Relaxed crystal structures

SrCrO3 (Pm-3m), no spin, relaxed in r2SCAN:
{"group": "Pm-3m", "cell": {"a": 3.784}, "sites": [["Sr", "1a", 0, 0, 0], ["Cr", "1b", 0.5, 0.5, 0.5], ["O", "3c", 0, 0.5, 0.5]]}

BaWO3 (Pm-3m), relaxed in r2SCAN:
{"group": "Pm-3m", "cell": {"a": 4.053}, "sites": [["Ba", "1a", 0, 0, 0], ["W", "1b", 0.5, 0.5, 0.5], ["O", "3c", 0, 0.5, 0.5]]}

BeWO3 (P21/c), relaxed in r2SCAN:
{"group": "P2_1/c", "cell": {"a": 5.466, "b": 4.89, "c": 14.202, "beta": 100.57}, "sites": [["W", "4e", 0.1088, 0.6673, 0.1645], ["W", "4e", 0.5481, 0.6583, 0.1592], ["Be", "4e", 0.2665, 0.1977, 0.043], ["Be", "4e", 0.7784, 0.1881, 0.0549], ["O", "4e", 0.0421, 0.3364, 0.0834], ["O", "4e", 0.5346, 0.3292, 0.0806], ["O", "4e", 0.2778, 0.8631, 0.0655], ["O", "4e", 0.791, 0.8446, 0.0792], ["O", "4e", 0.1359, 0.9825, 0.2569], ["O", "4e", 0.6224, 0.9726, 0.2461]]}

BeMoO3 (P21/c), relaxed in r2SCAN:
{"group": "P2_1/c", "cell": {"a": 5.469, "b": 4.868, "c": 14.123, "beta": 100.62}, "sites": [["Mo", "4e", 0.1103, 0.6693, 0.1652], ["Mo", "4e", 0.5472, 0.659, 0.1591], ["Be", "4e", 0.2658, 0.1977, 0.0423], ["Be", "4e", 0.7794, 0.1884, 0.0557], ["O", "4e", 0.0435, 0.338, 0.0839], ["O", "4e", 0.5337, 0.3305, 0.0809], ["O", "4e", 0.2778, 0.8618, 0.0658], ["O", "4e", 0.791, 0.8457, 0.0795], ["O", "4e", 0.1366, 0.9852, 0.2566], ["O", "4e", 0.6211, 0.9772, 0.2459]]}

BeMoO3 (P21), relaxed in r2SCAN:
{"group": "P2_1", "cell": {"a": 5.496, "b": 4.805, "c": 28.433, "beta": 89.21}, "sites": [["Be", "2a", 0.8728, 0.678, 0.0127], ["Be", "2a", 0.3753, 0.6778, 0.0132], ["Be", "2a", 0.8684, 0.3173, 0.0654], ["Be", "2a", 0.3723, 0.3173, 0.0659], ["Be", "2a", 0.1175, 0.8196, 0.0902], ["Be", "2a", 0.6192, 0.8161, 0.0933], ["Be", "2a", 0.1125, 0.1917, 0.141], ["Be", "2a", 0.6167, 0.1851, 0.1445], ["Mo", "2a", 0.8919, 0.6673, 0.1988], ["Mo", "2a", 0.3315, 0.6593, 0.1962], ["Mo", "2a", 0.1433, 0.1597, 0.2868], ["Mo", "2a", 0.5882, 0.1781, 0.2811], ["Mo", "2a", 0.3981, 0.675, 0.3731], ["Mo", "2a", 0.8421, 0.6582, 0.3675], ["Mo", "2a", 0.6512, 0.1605, 0.4594], ["Mo", "2a", 0.0957, 0.1746, 0.4542], ["O", "2a", 0.8734, 0.3236, 0.0068], ["O", "2a", 0.3757, 0.3241, 0.0073], ["O", "2a", 0.8683, 0.6722, 0.0718], ["O", "2a", 0.3711, 0.6728, 0.0723], ["O", "2a", 0.1182, 0.17, 0.0835], ["O", "2a", 0.62, 0.1657, 0.0858], ["O", "2a", 0.8674, 0.3311, 0.1601], ["O", "2a", 0.3601, 0.3249, 0.1586], ["O", "2a", 0.1109, 0.8514, 0.1498], ["O", "2a", 0.6162, 0.8387, 0.1553], ["O", "2a", 0.8731, 0.9768, 0.2466], ["O", "2a", 0.36, 0.9654, 0.2409], ["O", "2a", 0.1154, 0.4702, 0.2417], ["O", "2a", 0.6062, 0.4857, 0.236], ["O", "2a", 0.1272, 0.863, 0.3344], ["O", "2a", 0.6139, 0.8803, 0.3289], ["O", "2a", 0.3721, 0.3791, 0.3257], ["O", "2a", 0.859, 0.3603, 0.3201], ["O", "2a", 0.3804, 0.9677, 0.4215], ["O", "2a", 0.8676, 0.9496, 0.416], ["O", "2a", 0.6264, 0.4499, 0.4113], ["O", "2a", 0.1133, 0.4693, 0.4054], ["O", "2a", 0.6334, 0.8674, 0.5084], ["O", "2a", 0.1204, 0.8868, 0.5026]]}

BeCrO3 (Pmn21), relaxed in r2SCAN:
{"group": "Pmn2_1", "cell": {"a": 2.847, "b": 53.533, "c": 4.427}, "sites": [["Be", "2a", 0, 0.0072, 0.8059], ["Be", "2a", 0, 0.0355, 0.3057], ["Be", "2a", 0.5, 0.0499, 0.8062], ["Be", "2a", 0.5, 0.0781, 0.305], ["Be", "2a", 0, 0.0928, 0.8072], ["Be", "2a", 0, 0.1205, 0.305], ["Be", "2a", 0.5, 0.1353, 0.8086], ["Be", "2a", 0.5, 0.1626, 0.1934], ["Cr", "2a", 0, 0.1898, 0.6667], ["Cr", "2a", 0.5, 0.2309, 0.1782], ["Cr", "2a", 0, 0.2721, 0.6745], ["Cr", "2a", 0.5, 0.3135, 0.1762], ["Cr", "2a", 0, 0.3549, 0.6755], ["Cr", "2a", 0.5, 0.3963, 0.1759], ["Cr", "2a", 0, 0.4378, 0.6757], ["Cr", "2a", 0.5, 0.4793, 0.1757], ["O", "2a", 0, 0.0065, 0.1838], ["O", "2a", 0, 0.0362, 0.6839], ["O", "2a", 0.5, 0.0491, 0.1839], ["O", "2a", 0.5, 0.0791, 0.684], ["O", "2a", 0, 0.0914, 0.1839], ["O", "2a", 0, 0.1225, 0.6805], ["O", "2a", 0.5, 0.1322, 0.1768], ["O", "2a", 0.5, 0.168, 0.8273], ["O", "2a", 0, 0.1706, 0.3304], ["O", "2a", 0, 0.2128, -0.006], ["O", "2a", 0.5, 0.2081, 0.5026], ["O", "2a", 0.5, 0.255, 0.8663], ["O", "2a", 0, 0.2481, 0.3646], ["O", "2a", 0, 0.2967, 0.9806], ["O", "2a", 0.5, 0.2888, 0.4816], ["O", "2a", 0.5, 0.3383, 0.8728], ["O", "2a", 0, 0.33, 0.3724], ["O", "2a", 0, 0.3799, 0.9776], ["O", "2a", 0.5, 0.3713, 0.4778], ["O", "2a", 0.5, 0.4214, 0.8742], ["O", "2a", 0, 0.4127, 0.3741], ["O", "2a", 0, 0.4629, 0.977], ["O", "2a", 0.5, 0.4542, 0.4771], ["O", "2a", 0.5, 0.5044, 0.8744]]}
